Relaxed structures from a DFT study of the aqueous oxidation of the Si-Si bond of SiH(GeH3)(SiH3)-SiH3 (a cluster model of SiGe) by peracetic acid; 3 further explicit waters, one-step oxidation

They can include metastable forms and fragments. Learned potentials proposed many of the starting structures.

The reactants' complex (2 C, 1 Ge, 20 H, 6 O and 3 Si atoms, singlet), relaxed in B3LYP-D4 in a continuum of water:
32
pbc="F F F"
Si -0.283 0.599 2.408
Si 0.791 -0.987 1.058
Ge -0.251 -3.125 1.334
Si 3.059 -1.126 1.633
O -0.671 1.302 -3.017
O 0.651 1.446 -2.492
C 0.69 2.098 -1.309
C 2.107 2.309 -0.875
O -0.299 2.474 -0.712
O -2.999 1.781 -0.604
O -1.184 -1.217 -2.568
O -3.001 -0.956 -0.588
H -0.295 0.107 3.812
H 0.422 1.906 2.383
H -1.69 0.803 1.976
H 0.686 -0.585 -0.37
H 0.163 -3.744 2.685
H -1.79 -3.007 1.32
H 0.169 -4.091 0.207
H 3.195 -1.545 3.053
H 3.764 -2.123 0.782
H 3.732 0.19 1.467
H -0.389 -1.657 -2.229
H 2.162 2.22 0.218
H 2.396 3.336 -1.155
H 2.793 1.602 -1.358
H -3.475 2.077 -1.394
H -2.062 2.028 -0.765
H -1.82 -1.199 -1.803
H -0.854 0.315 -2.846
H -3.023 0.033 -0.527
H -2.692 -1.264 0.277

The products' complex (2 C, 1 Ge, 20 H, 6 O and 3 Si atoms, singlet), relaxed in B3LYP-D4 in a continuum of water:
32
pbc="F F F"
Si 2.327 1.401 -3.055
Si 0.623 1.156 -1.452
Ge 0.354 3.193 -0.217
Si 2.065 -0.516 0.766
O 1.007 -0.127 -0.45
O -1.217 -1.21 2.031
C -1.559 -0.044 1.833
C -1.277 1.062 2.808
O -2.178 0.35 0.739
O -2.673 -1.392 -1.121
O -0.776 -3.686 0.866
O -0.227 -2.507 -1.547
H 1.936 2.442 -4.043
H 2.573 0.124 -3.777
H 3.596 1.822 -2.402
H -0.646 0.786 -2.127
H 0.636 4.388 -1.152
H -1.061 3.357 0.367
H 1.373 3.242 0.941
H 3.448 -0.199 0.333
H 1.742 0.259 1.984
H 1.931 -1.965 1.02
H 0.287 -1.731 -1.254
H -2.097 1.792 2.823
H -1.098 0.651 3.809
H -0.366 1.583 2.473
H -1.814 -1.829 -1.364
H -2.341 -0.402 0.07
H -0.023 -4.025 1.373
H -0.981 -2.814 1.272
H -0.317 -3.049 -0.726
H -3.249 -2.113 -0.823

A reactant or product on its own (1 Ge, 10 H, 1 O and 3 Si atoms, singlet), relaxed in B3LYP-D4 in a continuum of water:
15
pbc="F F F"
Si -2.229 1.223 0.254
O -0.589 1.354 0.202
Si 0.842 0.524 0.07
Si 1.035 -0.405 -2.081
Ge 0.96 -1.186 1.744
H -2.631 0.337 1.375
H -2.732 0.657 -1.022
H -2.787 2.579 0.458
H 1.932 1.512 0.293
H -0.058 -1.385 -2.315
H 0.957 0.645 -3.133
H 2.339 -1.11 -2.205
H 2.312 -1.925 1.661
H -0.166 -2.221 1.537
H 0.815 -0.597 3.163
